Relaxed structures from a DFT study of the gas-phase reaction HCl + Si(OSiH3)3 → H + SiCl(OSiH3)3; second reactant: a molecular model of an E′ centre, surface modeled: silica

They can include metastable forms and fragments. Learned potentials proposed many of the starting structures.

A free molecule (9 H, 3 O and 4 Si atoms, doublet), relaxed in ωB97X-D3(BJ):
16
pbc="F F F"
Si -2.648 1.132 0.147
H -3.15 2.141 1.11
H -3.687 0.097 -0.084
H -2.312 1.79 -1.14
O -1.297 0.447 0.799
Si -0.292 -0.814 0.537
O 1.219 -0.378 0.978
Si 1.964 0.716 1.963
H 3.401 0.356 2.029
H 1.814 2.083 1.407
H 1.371 0.668 3.324
O -0.295 -1.168 -1.058
Si 0.751 -1.658 -2.235
H 1.711 -0.57 -2.545
H 1.497 -2.862 -1.789
H -0.048 -1.981 -3.441
